Relaxed structures: Fm-3m Pt(111) on P6/mmm YGa2(11-20)

9 cells of Pt(111) on 2 of YGa2(11-20), with [1-10] along [0001]; the film is strained by −0.2% and −1.5% in the plane and +1.4% along its normal. The learned potential PET-MAD placed the film on the substrate, for up to three pairs of terminations. DFT then relaxed up to 6 Å on each side of the interface, with the rest of the substrate held and the rest of the film rigid, and the same atoms of each slab alone.

The interface (Ga24Pt54Y12), relaxed in r2SCAN+rVV10:
90
Lattice="-8.2213 0 0 -4.1106 -7.2119 0 0 0 38.4" pbc="T T F"
Ga -10.28 -5.949 7.03
Ga -6.169 -5.949 7.03
Ga -6.167 -1.272 7.027
Ga -2.056 -1.272 7.027
Y -8.221 -3.608 7.325
Y -4.11 -3.608 7.325
Ga -10.284 -4.843 9.291
Ga -6.174 -4.843 9.291
Ga -6.169 -2.367 9.293
Ga -2.058 -2.367 9.293
Y -8.22 0 9.301
Y -4.109 0 9.301
Ga -10.275 -6.003 11.424
Ga -6.164 -6.003 11.424
Y -8.221 -3.607 11.404
Y -4.11 -3.607 11.404
Ga -6.166 -1.207 11.424
Ga -2.055 -1.207 11.424
Y -8.216 -7.206 13.514
Ga -10.263 -4.806 13.508
Ga -6.149 -4.804 13.501
Ga -6.17 -2.407 13.508
Ga -2.071 -2.409 13.5
Y -8.22 -0.008 13.51
Y -4.105 -3.607 15.496
Ga -10.394 -5.989 15.593
Ga -6.083 -5.983 15.594
Ga -6.038 -1.228 15.597
Ga -2.122 -1.23 15.594
Y -8.217 -3.607 15.655
Y -8.212 -6.947 17.497
Y -8.212 -0.266 17.497
Ga -10.448 -4.901 17.86
Ga -5.93 -4.905 17.868
Ga -5.961 -2.316 17.874
Ga -2.247 -2.309 17.868
Pt -8.199 -3.607 18.506
Pt -4.091 -5.916 19.751
Pt -4.102 -1.283 19.754
Pt -9.534 -6.025 19.875
Pt -6.859 -6.032 19.875
Pt -6.873 -1.178 19.879
Pt -1.336 -1.182 19.879
Pt -5.533 -3.61 19.987
Pt -2.663 -3.613 19.967
Pt -10.946 -5.217 22.228
Pt -8.205 -5.192 22.153
Pt -5.464 -5.21 22.23
Pt -9.549 -2.809 22.185
Pt -6.871 -2.821 22.2
Pt -4.093 -2.812 22.235
Pt -8.202 -0.398 22.166
Pt -5.456 -0.411 22.184
Pt -2.734 -0.405 22.183
Pt -10.937 -6.815 24.491
Pt -8.195 -6.812 24.49
Pt -5.454 -6.819 24.48
Pt -9.558 -4.406 24.486
Pt -6.833 -4.409 24.497
Pt -4.085 -4.408 24.528
Pt -8.195 -2.004 24.471
Pt -5.454 -1.999 24.502
Pt -2.712 -1.999 24.498
Pt -9.497 -5.961 26.774
Pt -6.757 -5.961 26.774
Pt -4.016 -5.961 26.774
Pt -8.127 -3.557 26.774
Pt -5.387 -3.557 26.774
Pt -2.646 -3.557 26.774
Pt -6.757 -1.153 26.774
Pt -4.016 -1.153 26.774
Pt -1.276 -1.153 26.774
Pt -10.865 -5.159 29.054
Pt -8.125 -5.159 29.054
Pt -5.384 -5.159 29.054
Pt -9.495 -2.755 29.054
Pt -6.754 -2.755 29.054
Pt -4.014 -2.755 29.054
Pt -8.125 -0.351 29.054
Pt -5.384 -0.351 29.054
Pt -2.644 -0.351 29.054
Pt -10.864 -6.759 31.375
Pt -8.123 -6.759 31.375
Pt -5.383 -6.759 31.375
Pt -9.493 -4.355 31.375
Pt -6.753 -4.355 31.375
Pt -4.012 -4.355 31.375
Pt -8.123 -1.951 31.375
Pt -5.383 -1.951 31.375
Pt -2.642 -1.951 31.375

The strained slab of Fm-3m Pt(111) alone (Pt54), relaxed in r2SCAN+rVV10:
54
Lattice="-8.2213 0 0 -4.1106 -7.2119 0 0 0 25.6" pbc="T T F"
Pt -9.803 -6.197 7.078
Pt -7.063 -6.197 7.078
Pt -4.322 -6.197 7.078
Pt -8.433 -3.793 7.078
Pt -5.692 -3.793 7.078
Pt -2.952 -3.793 7.078
Pt -7.063 -1.389 7.078
Pt -4.322 -1.389 7.078
Pt -1.582 -1.389 7.078
Pt -11.086 -5.324 9.394
Pt -8.346 -5.324 9.394
Pt -5.605 -5.324 9.394
Pt -9.716 -2.92 9.394
Pt -6.976 -2.92 9.394
Pt -4.235 -2.92 9.394
Pt -8.346 -0.516 9.394
Pt -5.605 -0.516 9.394
Pt -2.865 -0.516 9.394
Pt -11.012 -6.871 11.665
Pt -8.272 -6.871 11.665
Pt -5.532 -6.871 11.665
Pt -9.642 -4.467 11.665
Pt -6.902 -4.467 11.665
Pt -4.161 -4.467 11.665
Pt -8.272 -2.063 11.665
Pt -5.532 -2.063 11.665
Pt -2.791 -2.063 11.665
Pt -9.55 -6.009 13.939
Pt -6.81 -6.009 13.939
Pt -4.069 -6.009 13.939
Pt -8.18 -3.605 13.939
Pt -5.44 -3.605 13.939
Pt -2.699 -3.605 13.939
Pt -6.81 -1.201 13.939
Pt -4.069 -1.201 13.939
Pt -1.329 -1.201 13.939
Pt -10.918 -5.208 16.219
Pt -8.178 -5.208 16.219
Pt -5.437 -5.208 16.219
Pt -9.548 -2.804 16.219
Pt -6.807 -2.804 16.219
Pt -4.067 -2.804 16.219
Pt -8.178 -0.4 16.219
Pt -5.437 -0.4 16.219
Pt -2.697 -0.4 16.219
Pt -10.916 -6.808 18.539
Pt -8.176 -6.808 18.539
Pt -5.436 -6.808 18.539
Pt -9.546 -4.404 18.539
Pt -6.806 -4.404 18.539
Pt -4.065 -4.404 18.539
Pt -8.176 -2 18.539
Pt -5.436 -2 18.539
Pt -2.695 -2 18.539
